Relaxed structures from a DFT study of the reaction Sb (adatom) + Si (top layer) → Sb (top layer) + Si (adatom) (incorporation of an adatom) on clean Si(001)-2×1, strained by +1.5% in its plane

They can include metastable forms and reference structures, such as a clean host or a free molecule. Learned potentials proposed many of the starting structures, and made any amorphous part.

A slab (H32SbSi112, net moment 1 μB), relaxed in r2SCAN+rVV10 with the first 64 atoms held:
145
Lattice="15.6054 0 0 0 15.6054 0 0 0 25" pbc="T T F"
H 1.951 0.807 6
H 5.852 0.807 6
H 9.753 0.807 6
H 13.655 0.807 6
H 1.951 3.094 6
H 5.852 3.094 6
H 9.753 3.094 6
H 13.655 3.094 6
H 1.951 4.708 6
H 5.852 4.708 6
H 9.753 4.708 6
H 13.655 4.708 6
H 1.951 6.996 6
H 5.852 6.996 6
H 9.753 6.996 6
H 13.655 6.996 6
H 1.951 8.61 6
H 5.852 8.61 6
H 9.753 8.61 6
H 13.655 8.61 6
H 1.951 10.897 6
H 5.852 10.897 6
H 9.753 10.897 6
H 13.655 10.897 6
H 1.951 12.511 6
H 5.852 12.511 6
H 9.753 12.511 6
H 13.655 12.511 6
H 1.951 14.798 6
H 5.852 14.798 6
H 9.753 14.798 6
H 13.655 14.798 6
Si 1.951 1.951 6.955
Si 5.852 1.951 6.955
Si 9.753 1.951 6.955
Si 13.655 1.951 6.955
Si 1.951 5.852 6.955
Si 5.852 5.852 6.955
Si 9.753 5.852 6.955
Si 13.655 5.852 6.955
Si 1.951 9.753 6.955
Si 5.852 9.753 6.955
Si 9.753 9.753 6.955
Si 13.655 9.753 6.955
Si 1.951 13.655 6.955
Si 5.852 13.655 6.955
Si 9.753 13.655 6.955
Si 13.655 13.655 6.955
Si 0 1.951 8.3
Si 3.901 1.951 8.3
Si 7.803 1.951 8.3
Si 11.704 1.951 8.3
Si 0 5.852 8.3
Si 3.901 5.852 8.3
Si 7.803 5.852 8.3
Si 11.704 5.852 8.3
Si 0 9.753 8.3
Si 3.901 9.753 8.3
Si 7.803 9.753 8.3
Si 11.704 9.753 8.3
Si 0 13.655 8.3
Si 3.901 13.655 8.3
Si 7.803 13.655 8.3
Si 11.704 13.655 8.3
Si 3.918 0.001 9.643
Si 7.744 0.001 9.642
Si 11.719 0.003 9.642
Si 15.545 0.002 9.635
Si 3.965 3.901 9.638
Si 7.789 3.901 9.645
Si 11.768 3.901 9.639
Si 15.59 3.901 9.646
Si 3.918 7.801 9.643
Si 7.745 7.802 9.642
Si 11.719 7.8 9.642
Si 15.545 7.8 9.635
Si 3.966 11.704 9.64
Si 7.785 11.704 9.645
Si 11.753 11.704 9.644
Si 15.589 11.704 9.646
Si 1.917 0.001 10.877
Si 9.726 0.004 10.887
Si 1.986 3.902 10.88
Si 9.789 3.901 10.882
Si 1.917 7.802 10.877
Si 9.727 7.799 10.888
Si 1.985 11.704 10.879
Si 9.774 11.704 10.896
Si 5.825 0.002 11.086
Si 13.63 0.01 11.079
Si 5.879 3.902 11.088
Si 13.681 3.902 11.092
Si 5.825 7.801 11.086
Si 13.631 7.793 11.079
Si 5.877 11.704 11.092
Si 13.675 11.704 11.085
Si 1.949 1.95 12.186
Si 9.752 1.955 12.192
Si 9.752 5.847 12.194
Si 1.948 5.853 12.187
Si 9.722 9.748 12.192
Si 1.951 9.752 12.185
Si 1.951 13.656 12.185
Si 9.722 13.661 12.193
Si 5.849 1.953 12.486
Si 13.652 1.952 12.492
Si 5.848 5.85 12.485
Si 13.652 5.851 12.492
Si 5.852 9.746 12.486
Si 13.671 9.742 12.469
Si 5.852 13.663 12.486
Si 13.671 13.666 12.469
Si 0.117 1.847 13.716
Si 7.913 1.858 13.718
Si 3.782 2.054 13.714
Si 11.585 2.073 13.726
Si 11.586 5.729 13.727
Si 3.782 5.751 13.714
Si 7.912 5.944 13.719
Si 0.116 5.955 13.716
Si 0.12 9.645 13.714
Si 7.919 9.662 13.705
Si 11.597 9.756 13.672
Si 3.785 9.855 13.712
Si 3.785 13.554 13.711
Si 7.919 13.747 13.706
Si 11.597 13.652 13.674
Si 0.12 13.762 13.714
Si 2.901 -0.001 14.44
Si 10.66 0.05 14.439
Si 0.997 3.901 14.439
Si 8.805 3.902 14.443
Si 2.901 7.805 14.441
Si 10.661 7.752 14.439
Si 0.995 11.704 14.434
Si 8.498 11.704 14.753
Si 10.854 11.704 14.776
Si 0.672 0.001 15.136
Si 8.446 -0.001 15.114
Si 3.224 3.902 15.127
Si 0.672 7.801 15.136
Si 8.447 7.805 15.112
Si 3.223 11.705 15.123
Si 11.032 3.901 15.157
Sb 9.672 11.704 17.062

A slab (H32SbSi112, net moment 1 μB), relaxed in r2SCAN+rVV10 with the first 64 atoms held:
145
Lattice="15.6054 0 0 0 15.6054 0 0 0 25" pbc="T T F"
H 1.951 0.807 6
H 5.852 0.807 6
H 9.753 0.807 6
H 13.655 0.807 6
H 1.951 3.094 6
H 5.852 3.094 6
H 9.753 3.094 6
H 13.655 3.094 6
H 1.951 4.708 6
H 5.852 4.708 6
H 9.753 4.708 6
H 13.655 4.708 6
H 1.951 6.996 6
H 5.852 6.996 6
H 9.753 6.996 6
H 13.655 6.996 6
H 1.951 8.61 6
H 5.852 8.61 6
H 9.753 8.61 6
H 13.655 8.61 6
H 1.951 10.897 6
H 5.852 10.897 6
H 9.753 10.897 6
H 13.655 10.897 6
H 1.951 12.511 6
H 5.852 12.511 6
H 9.753 12.511 6
H 13.655 12.511 6
H 1.951 14.798 6
H 5.852 14.798 6
H 9.753 14.798 6
H 13.655 14.798 6
Si 1.951 1.951 6.955
Si 5.852 1.951 6.955
Si 9.753 1.951 6.955
Si 13.655 1.951 6.955
Si 1.951 5.852 6.955
Si 5.852 5.852 6.955
Si 9.753 5.852 6.955
Si 13.655 5.852 6.955
Si 1.951 9.753 6.955
Si 5.852 9.753 6.955
Si 9.753 9.753 6.955
Si 13.655 9.753 6.955
Si 1.951 13.655 6.955
Si 5.852 13.655 6.955
Si 9.753 13.655 6.955
Si 13.655 13.655 6.955
Si 0 1.951 8.3
Si 3.901 1.951 8.3
Si 7.803 1.951 8.3
Si 11.704 1.951 8.3
Si 0 5.852 8.3
Si 3.901 5.852 8.3
Si 7.803 5.852 8.3
Si 11.704 5.852 8.3
Si 0 9.753 8.3
Si 3.901 9.753 8.3
Si 7.803 9.753 8.3
Si 11.704 9.753 8.3
Si 0 13.655 8.3
Si 3.901 13.655 8.3
Si 7.803 13.655 8.3
Si 11.704 13.655 8.3
Si 3.955 0.003 9.648
Si 11.762 -0.001 9.635
Si 3.913 3.901 9.64
Si 7.758 3.891 9.617
Si 11.72 3.899 9.638
Si 15.547 3.903 9.647
Si 3.944 7.801 9.642
Si 7.802 7.812 9.626
Si 11.764 7.805 9.633
Si 15.583 7.801 9.647
Si 3.915 11.701 9.648
Si 7.737 11.704 9.641
Si 11.72 11.705 9.642
Si 7.775 0.004 9.654
Si 15.597 0.004 9.654
Si 15.56 11.698 9.656
Si 1.986 0.019 10.912
Si 9.782 0.002 10.879
Si 1.925 3.884 10.902
Si 9.723 3.897 10.873
Si 1.967 7.789 10.91
Si 9.787 7.805 10.878
Si 1.938 11.69 10.922
Si 9.72 11.708 10.877
Si 5.85 3.869 11.036
Si 5.891 7.83 11.039
Si 5.861 0.016 11.11
Si 13.673 0.001 11.081
Si 13.618 3.895 11.083
Si 13.669 7.802 11.084
Si 5.819 11.713 11.093
Si 13.626 11.708 11.087
Si 1.958 1.96 12.243
Si 9.744 1.952 12.188
Si 1.822 5.832 12.202
Si 9.743 5.849 12.176
Si 1.939 9.722 12.237
Si 9.749 9.757 12.183
Si 1.957 13.66 12.201
Si 9.747 13.657 12.187
Si 5.938 5.846 12.337
Si 13.644 1.944 12.478
Si 5.825 1.977 12.518
Si 13.618 5.848 12.468
Si 5.864 9.75 12.481
Si 13.636 9.757 12.477
Si 5.842 13.663 12.499
Si 13.648 13.661 12.482
Si 3.869 5.84 13.454
Si 11.579 1.851 13.712
Si 0.084 2.076 13.721
Si 7.908 2.063 13.714
Si 0.037 5.735 13.728
Si 7.909 5.745 13.698
Si 11.566 5.949 13.703
Si 3.813 9.69 13.747
Si 11.575 9.651 13.713
Si 0.087 9.82 13.709
Si 7.921 9.865 13.712
Si 0.113 13.591 13.702
Si 7.915 13.558 13.714
Si 3.779 13.788 13.737
Si 11.582 13.761 13.714
Si 3.758 1.964 13.791
Si 0.979 0.043 14.435
Si 8.79 0.01 14.441
Si 10.687 3.899 14.438
Si 8.782 7.802 14.425
Si 10.7 11.708 14.438
Si 2.884 11.737 14.454
Si 0.644 7.776 14.716
Si 2.869 3.987 14.753
Si 2.995 7.695 14.762
Si 0.663 11.709 15.047
Si 3.198 0.045 15.114
Si 11.018 0.005 15.125
Si 8.452 3.908 15.135
Si 11.008 7.797 15.118
Si 8.471 11.711 15.132
Si 0.532 3.908 15.186
Sb 4.249 5.811 16.046

A slab (H32SbSi112, net moment 1 μB), relaxed in r2SCAN+rVV10 with the first 64 atoms held:
145
Lattice="15.6054 0 0 0 15.6054 0 0 0 25" pbc="T T F"
H 1.951 0.807 6
H 5.852 0.807 6
H 9.753 0.807 6
H 13.655 0.807 6
H 1.951 3.094 6
H 5.852 3.094 6
H 9.753 3.094 6
H 13.655 3.094 6
H 1.951 4.708 6
H 5.852 4.708 6
H 9.753 4.708 6
H 13.655 4.708 6
H 1.951 6.996 6
H 5.852 6.996 6
H 9.753 6.996 6
H 13.655 6.996 6
H 1.951 8.61 6
H 5.852 8.61 6
H 9.753 8.61 6
H 13.655 8.61 6
H 1.951 10.897 6
H 5.852 10.897 6
H 9.753 10.897 6
H 13.655 10.897 6
H 1.951 12.511 6
H 5.852 12.511 6
H 9.753 12.511 6
H 13.655 12.511 6
H 1.951 14.798 6
H 5.852 14.798 6
H 9.753 14.798 6
H 13.655 14.798 6
Si 1.951 1.951 6.955
Si 5.852 1.951 6.955
Si 9.753 1.951 6.955
Si 13.655 1.951 6.955
Si 1.951 5.852 6.955
Si 5.852 5.852 6.955
Si 9.753 5.852 6.955
Si 13.655 5.852 6.955
Si 1.951 9.753 6.955
Si 5.852 9.753 6.955
Si 9.753 9.753 6.955
Si 13.655 9.753 6.955
Si 1.951 13.655 6.955
Si 5.852 13.655 6.955
Si 9.753 13.655 6.955
Si 13.655 13.655 6.955
Si 0 1.951 8.3
Si 3.901 1.951 8.3
Si 7.803 1.951 8.3
Si 11.704 1.951 8.3
Si 0 5.852 8.3
Si 3.901 5.852 8.3
Si 7.803 5.852 8.3
Si 11.704 5.852 8.3
Si 0 9.753 8.3
Si 3.901 9.753 8.3
Si 7.803 9.753 8.3
Si 11.704 9.753 8.3
Si 0 13.655 8.3
Si 3.901 13.655 8.3
Si 7.803 13.655 8.3
Si 11.704 13.655 8.3
Si 15.589 0.001 9.644
Si 3.918 3.898 9.643
Si 15.534 3.907 9.65
Si 3.95 7.797 9.626
Si 7.769 7.788 9.626
Si 11.76 7.793 9.632
Si 15.593 7.793 9.631
Si 3.914 11.712 9.638
Si 7.741 11.715 9.633
Si 11.725 11.714 9.635
Si 15.552 11.713 9.627
Si 3.971 15.6 9.645
Si 7.774 3.913 9.669
Si 11.718 3.909 9.66
Si 7.795 15.599 9.656
Si 11.749 15.598 9.657
Si 9.763 7.758 10.847
Si 1.987 0.001 10.879
Si 1.916 3.898 10.879
Si 1.978 7.8 10.876
Si 1.919 11.707 10.877
Si 9.725 11.747 10.864
Si 9.773 15.581 10.934
Si 9.754 3.938 10.961
Si 13.681 0.008 11.09
Si 5.829 3.888 11.085
Si 13.616 3.92 11.117
Si 5.856 7.787 11.06
Si 13.689 7.777 11.059
Si 5.821 11.721 11.073
Si 13.644 11.729 11.061
Si 5.89 15.586 11.103
Si 9.722 9.742 12.019
Si 1.954 1.949 12.19
Si 9.78 1.95 12.207
Si 1.941 5.85 12.183
Si 1.944 9.753 12.179
Si 1.961 13.656 12.186
Si 9.774 5.912 12.303
Si 9.777 13.625 12.281
Si 13.701 9.744 12.382
Si 5.799 9.754 12.412
Si 5.851 1.935 12.488
Si 13.658 1.956 12.495
Si 5.817 5.84 12.468
Si 13.635 5.881 12.538
Si 5.87 13.636 12.529
Si 13.67 13.668 12.49
Si 11.586 9.752 13.407
Si 7.892 9.724 13.497
Si 3.786 1.844 13.721
Si 11.6 1.868 13.733
Si 7.926 1.987 13.702
Si 0.121 2.051 13.719
Si 0.117 5.749 13.719
Si 7.861 5.774 13.708
Si 3.768 5.955 13.71
Si 3.775 9.65 13.701
Si 0.107 9.853 13.698
Si 0.128 13.554 13.711
Si 3.786 13.756 13.724
Si 7.93 13.543 13.84
Si 11.627 13.753 13.758
Si 11.6 6.027 13.888
Si 1.004 -0.001 14.448
Si 2.903 3.898 14.443
Si 0.997 7.805 14.434
Si 2.897 11.702 14.435
Si 10.76 3.927 14.49
Si 8.87 15.586 14.476
Si 11.067 11.637 14.645
Si 8.467 7.81 14.658
Si 8.743 11.476 14.793
Si 10.784 8.132 14.918
Si 8.517 3.889 14.965
Si 3.232 -0.001 15.14
Si 11.084 0.013 15.135
Si 0.676 3.899 15.133
Si 3.225 7.808 15.124
Si 0.667 11.698 15.119
Sb 10.296 10.262 16.752

A slab (H32SbSi112, net moment 1 μB), relaxed in r2SCAN+rVV10 with the first 64 atoms held:
145
Lattice="15.6054 0 0 0 15.6054 0 0 0 25" pbc="T T F"
H 1.951 0.807 6
H 5.852 0.807 6
H 9.753 0.807 6
H 13.655 0.807 6
H 1.951 3.094 6
H 5.852 3.094 6
H 9.753 3.094 6
H 13.655 3.094 6
H 1.951 4.708 6
H 5.852 4.708 6
H 9.753 4.708 6
H 13.655 4.708 6
H 1.951 6.996 6
H 5.852 6.996 6
H 9.753 6.996 6
H 13.655 6.996 6
H 1.951 8.61 6
H 5.852 8.61 6
H 9.753 8.61 6
H 13.655 8.61 6
H 1.951 10.897 6
H 5.852 10.897 6
H 9.753 10.897 6
H 13.655 10.897 6
H 1.951 12.511 6
H 5.852 12.511 6
H 9.753 12.511 6
H 13.655 12.511 6
H 1.951 14.798 6
H 5.852 14.798 6
H 9.753 14.798 6
H 13.655 14.798 6
Si 1.951 1.951 6.955
Si 5.852 1.951 6.955
Si 9.753 1.951 6.955
Si 13.655 1.951 6.955
Si 1.951 5.852 6.955
Si 5.852 5.852 6.955
Si 9.753 5.852 6.955
Si 13.655 5.852 6.955
Si 1.951 9.753 6.955
Si 5.852 9.753 6.955
Si 9.753 9.753 6.955
Si 13.655 9.753 6.955
Si 1.951 13.655 6.955
Si 5.852 13.655 6.955
Si 9.753 13.655 6.955
Si 13.655 13.655 6.955
Si 0 1.951 8.3
Si 3.901 1.951 8.3
Si 7.803 1.951 8.3
Si 11.704 1.951 8.3
Si 0 5.852 8.3
Si 3.901 5.852 8.3
Si 7.803 5.852 8.3
Si 11.704 5.852 8.3
Si 0 9.753 8.3
Si 3.901 9.753 8.3
Si 7.803 9.753 8.3
Si 11.704 9.753 8.3
Si 0 13.655 8.3
Si 3.901 13.655 8.3
Si 7.803 13.655 8.3
Si 11.704 13.655 8.3
Si 11.761 -0.001 9.642
Si 15.589 -0.001 9.642
Si 3.918 3.901 9.645
Si 7.753 3.902 9.645
Si 11.723 3.902 9.644
Si 15.542 3.901 9.64
Si 3.96 7.805 9.635
Si 7.787 7.806 9.643
Si 11.762 7.803 9.642
Si 15.589 7.804 9.642
Si 3.917 11.704 9.646
Si 7.74 11.704 9.64
Si 11.718 11.704 9.645
Si 15.542 11.704 9.638
Si 3.96 15.603 9.635
Si 7.786 15.603 9.642
Si 1.983 -0.001 10.878
Si 1.917 3.901 10.88
Si 9.734 3.902 10.895
Si 1.983 7.803 10.878
Si 9.78 7.809 10.888
Si 1.916 11.704 10.88
Si 9.719 11.705 10.883
Si 9.779 15.603 10.887
Si 5.832 3.901 11.085
Si 13.631 3.901 11.092
Si 5.875 7.813 11.078
Si 13.682 7.804 11.086
Si 5.825 11.703 11.092
Si 13.628 11.703 11.088
Si 5.875 15.595 11.078
Si 13.682 15.603 11.086
Si 1.95 1.949 12.186
Si 9.783 1.946 12.192
Si 1.95 5.853 12.186
Si 9.784 5.858 12.193
Si 1.952 9.753 12.187
Si 9.756 9.759 12.194
Si 1.952 13.655 12.187
Si 9.755 13.653 12.193
Si 5.834 1.939 12.468
Si 13.656 1.943 12.484
Si 5.834 5.864 12.469
Si 13.655 5.86 12.485
Si 5.853 9.753 12.492
Si 13.659 9.755 12.485
Si 5.853 13.653 12.492
Si 13.658 13.652 12.484
Si 3.78 1.843 13.715
Si 11.588 1.86 13.702
Si 7.908 1.954 13.671
Si 0.116 2.051 13.712
Si 0.116 5.75 13.711
Si 7.907 5.851 13.675
Si 11.589 5.94 13.705
Si 3.78 5.96 13.714
Si 3.784 9.65 13.717
Si 11.596 9.661 13.72
Si 0.119 9.854 13.715
Si 7.921 9.872 13.728
Si 7.921 13.534 13.725
Si 0.119 13.551 13.715
Si 11.594 13.745 13.716
Si 3.783 13.757 13.716
Si 0.999 0 14.441
Si 2.906 3.902 14.436
Si 1 7.8 14.442
Si 8.845 7.852 14.444
Si 2.902 11.704 14.442
Si 10.705 11.701 14.445
Si 8.843 15.556 14.439
Si 8.652 3.9 14.773
Si 11.01 3.9 14.754
Si 11.059 0.002 15.106
Si 0.678 3.9 15.123
Si 3.229 7.804 15.137
Si 11.064 7.798 15.109
Si 0.674 11.703 15.13
Si 3.227 15.603 15.135
Si 8.474 11.704 15.153
Sb 9.831 3.902 17.06

A slab (H32SbSi112, net moment 1 μB), relaxed in r2SCAN+rVV10 with the first 64 atoms held:
145
Lattice="15.6054 0 0 0 15.6054 0 0 0 25" pbc="T T F"
H 1.951 0.807 6
H 5.852 0.807 6
H 9.753 0.807 6
H 13.655 0.807 6
H 1.951 3.094 6
H 5.852 3.094 6
H 9.753 3.094 6
H 13.655 3.094 6
H 1.951 4.708 6
H 5.852 4.708 6
H 9.753 4.708 6
H 13.655 4.708 6
H 1.951 6.996 6
H 5.852 6.996 6
H 9.753 6.996 6
H 13.655 6.996 6
H 1.951 8.61 6
H 5.852 8.61 6
H 9.753 8.61 6
H 13.655 8.61 6
H 1.951 10.897 6
H 5.852 10.897 6
H 9.753 10.897 6
H 13.655 10.897 6
H 1.951 12.511 6
H 5.852 12.511 6
H 9.753 12.511 6
H 13.655 12.511 6
H 1.951 14.798 6
H 5.852 14.798 6
H 9.753 14.798 6
H 13.655 14.798 6
Si 1.951 1.951 6.955
Si 5.852 1.951 6.955
Si 9.753 1.951 6.955
Si 13.655 1.951 6.955
Si 1.951 5.852 6.955
Si 5.852 5.852 6.955
Si 9.753 5.852 6.955
Si 13.655 5.852 6.955
Si 1.951 9.753 6.955
Si 5.852 9.753 6.955
Si 9.753 9.753 6.955
Si 13.655 9.753 6.955
Si 1.951 13.655 6.955
Si 5.852 13.655 6.955
Si 9.753 13.655 6.955
Si 13.655 13.655 6.955
Si 0 1.951 8.3
Si 3.901 1.951 8.3
Si 7.803 1.951 8.3
Si 11.704 1.951 8.3
Si 0 5.852 8.3
Si 3.901 5.852 8.3
Si 7.803 5.852 8.3
Si 11.704 5.852 8.3
Si 0 9.753 8.3
Si 3.901 9.753 8.3
Si 7.803 9.753 8.3
Si 11.704 9.753 8.3
Si 0 13.655 8.3
Si 3.901 13.655 8.3
Si 7.803 13.655 8.3
Si 11.704 13.655 8.3
Si 3.917 -0.001 9.644
Si 15.536 0.005 9.645
Si 3.954 3.893 9.627
Si 7.782 3.891 9.635
Si 11.766 3.89 9.633
Si 15.593 3.893 9.638
Si 3.912 7.813 9.631
Si 7.746 7.812 9.631
Si 11.737 7.817 9.626
Si 15.556 7.809 9.626
Si 3.973 11.699 9.649
Si 15.589 11.707 9.643
Si 7.757 0.007 9.657
Si 11.712 0.006 9.656
Si 7.789 11.696 9.66
Si 11.734 11.693 9.669
Si 9.742 7.849 10.846
Si 1.914 -0.001 10.879
Si 9.734 0.026 10.933
Si 1.982 3.898 10.877
Si 9.781 3.86 10.864
Si 1.922 7.806 10.876
Si 1.986 11.707 10.879
Si 9.754 11.669 10.96
Si 13.616 0.019 11.104
Si 5.862 3.877 11.061
Si 13.686 3.884 11.073
Si 5.817 7.828 11.059
Si 13.65 7.819 11.06
Si 5.891 11.685 11.117
Si 13.679 11.718 11.085
Si 5.825 15.597 11.089
Si 9.784 5.866 12.02
Si 1.941 1.95 12.186
Si 1.957 5.853 12.179
Si 1.96 9.755 12.183
Si 1.949 13.656 12.191
Si 9.73 13.658 12.207
Si 9.73 1.982 12.28
Si 9.734 9.694 12.303
Si 5.804 5.861 12.381
Si 13.707 5.851 12.413
Si 5.836 1.937 12.49
Si 13.637 1.969 12.529
Si 5.871 9.724 12.538
Si 13.69 9.765 12.468
Si 5.849 13.649 12.495
Si 13.657 13.67 12.489
Si 7.92 5.853 13.406
Si 11.614 5.882 13.498
Si 0.116 1.849 13.724
Si 3.773 2.052 13.712
Si 3.793 5.752 13.699
Si 0.126 5.955 13.702
Si 0.134 9.65 13.711
Si 11.645 9.831 13.707
Si 3.784 9.855 13.72
Si 3.782 13.554 13.722
Si 11.582 13.616 13.705
Si 7.907 13.737 13.731
Si 0.117 13.761 13.721
Si 7.88 1.851 13.756
Si 11.575 2.062 13.84
Si 7.906 9.577 13.89
Si 2.897 0.001 14.448
Si 1.005 3.903 14.435
Si 2.902 7.8 14.433
Si 1.001 11.707 14.443
Si 10.638 0.017 14.478
Si 8.752 11.678 14.483
Si 8.438 3.967 14.643
Si 11.045 7.795 14.664
Si 10.762 4.129 14.792
Si 8.727 7.472 14.916
Si 10.991 11.715 14.967
Si 0.669 0.001 15.143
Si 3.236 3.907 15.125
Si 0.674 7.798 15.128
Si 3.228 11.704 15.138
Si 8.422 15.591 15.134
Sb 9.207 5.339 16.752

A slab (H32SbSi112, net moment 1 μB), relaxed in r2SCAN+rVV10 with the first 64 atoms held:
145
Lattice="15.6054 0 0 0 15.6054 0 0 0 25" pbc="T T F"
H 1.951 0.807 6
H 5.852 0.807 6
H 9.753 0.807 6
H 13.655 0.807 6
H 1.951 3.094 6
H 5.852 3.094 6
H 9.753 3.094 6
H 13.655 3.094 6
H 1.951 4.708 6
H 5.852 4.708 6
H 9.753 4.708 6
H 13.655 4.708 6
H 1.951 6.996 6
H 5.852 6.996 6
H 9.753 6.996 6
H 13.655 6.996 6
H 1.951 8.61 6
H 5.852 8.61 6
H 9.753 8.61 6
H 13.655 8.61 6
H 1.951 10.897 6
H 5.852 10.897 6
H 9.753 10.897 6
H 13.655 10.897 6
H 1.951 12.511 6
H 5.852 12.511 6
H 9.753 12.511 6
H 13.655 12.511 6
H 1.951 14.798 6
H 5.852 14.798 6
H 9.753 14.798 6
H 13.655 14.798 6
Si 1.951 1.951 6.955
Si 5.852 1.951 6.955
Si 9.753 1.951 6.955
Si 13.655 1.951 6.955
Si 1.951 5.852 6.955
Si 5.852 5.852 6.955
Si 9.753 5.852 6.955
Si 13.655 5.852 6.955
Si 1.951 9.753 6.955
Si 5.852 9.753 6.955
Si 9.753 9.753 6.955
Si 13.655 9.753 6.955
Si 1.951 13.655 6.955
Si 5.852 13.655 6.955
Si 9.753 13.655 6.955
Si 13.655 13.655 6.955
Si 0 1.951 8.3
Si 3.901 1.951 8.3
Si 7.803 1.951 8.3
Si 11.704 1.951 8.3
Si 0 5.852 8.3
Si 3.901 5.852 8.3
Si 7.803 5.852 8.3
Si 11.704 5.852 8.3
Si 0 9.753 8.3
Si 3.901 9.753 8.3
Si 7.803 9.753 8.3
Si 11.704 9.753 8.3
Si 0 13.655 8.3
Si 3.901 13.655 8.3
Si 7.803 13.655 8.3
Si 11.704 13.655 8.3
Si 3.914 0 9.642
Si 7.745 0 9.635
Si 11.724 0 9.648
Si 15.542 0 9.641
Si 3.94 3.897 9.63
Si 7.8 3.895 9.632
Si 3.915 7.803 9.63
Si 7.756 7.803 9.627
Si 11.736 7.803 9.644
Si 15.543 7.803 9.643
Si 3.94 11.708 9.63
Si 7.8 11.71 9.633
Si 11.767 3.906 9.657
Si 15.576 3.906 9.66
Si 11.766 11.699 9.657
Si 15.576 11.699 9.661
Si 1.917 0 10.881
Si 9.723 0 10.88
Si 1.967 3.907 10.899
Si 9.784 3.903 10.901
Si 1.922 7.803 10.874
Si 9.74 7.803 10.868
Si 1.968 11.697 10.9
Si 9.784 11.702 10.902
Si 5.874 3.861 11.025
Si 5.835 7.803 11.044
Si 5.874 11.745 11.025
Si 5.828 0 11.075
Si 13.633 0 11.102
Si 13.675 3.927 11.14
Si 13.637 7.802 11.115
Si 13.675 11.678 11.141
Si 1.953 1.947 12.194
Si 9.751 1.944 12.196
Si 1.976 5.869 12.192
Si 9.782 5.869 12.182
Si 1.977 9.736 12.195
Si 9.78 9.736 12.183
Si 1.953 13.659 12.194
Si 9.751 13.661 12.197
Si 5.838 5.804 12.368
Si 5.838 9.802 12.369
Si 5.858 1.943 12.467
Si 13.662 1.952 12.51
Si 5.858 13.662 12.467
Si 13.662 13.652 12.51
Si 13.64 5.898 12.572
Si 13.639 9.706 12.572
Si 3.83 5.767 13.621
Si 7.866 5.86 13.579
Si 7.864 9.747 13.58
Si 3.832 9.839 13.624
Si 0.133 1.849 13.738
Si 7.91 1.83 13.712
Si 3.803 2.048 13.701
Si 11.583 2.04 13.727
Si 3.803 13.558 13.702
Si 11.584 13.565 13.728
Si 0.133 13.754 13.737
Si 7.909 13.776 13.713
Si 11.508 5.848 13.791
Si 0.176 5.947 13.772
Si 0.176 9.655 13.773
Si 11.508 9.756 13.791
Si 2.925 0 14.444
Si 1.072 3.889 14.438
Si 8.787 3.874 14.424
Si 1.071 11.715 14.438
Si 8.786 11.733 14.424
Si 10.686 0 14.453
Si 3.69 7.803 14.792
Si 8.163 7.804 14.864
Si 10.693 7.802 14.927
Si 1.125 7.801 14.982
Si 0.701 -0.001 15.142
Si 8.454 0.001 15.146
Si 3.302 3.931 15.068
Si 10.997 3.909 15.089
Si 3.301 11.676 15.07
Si 10.996 11.696 15.087
Sb 5.905 7.72 16.495
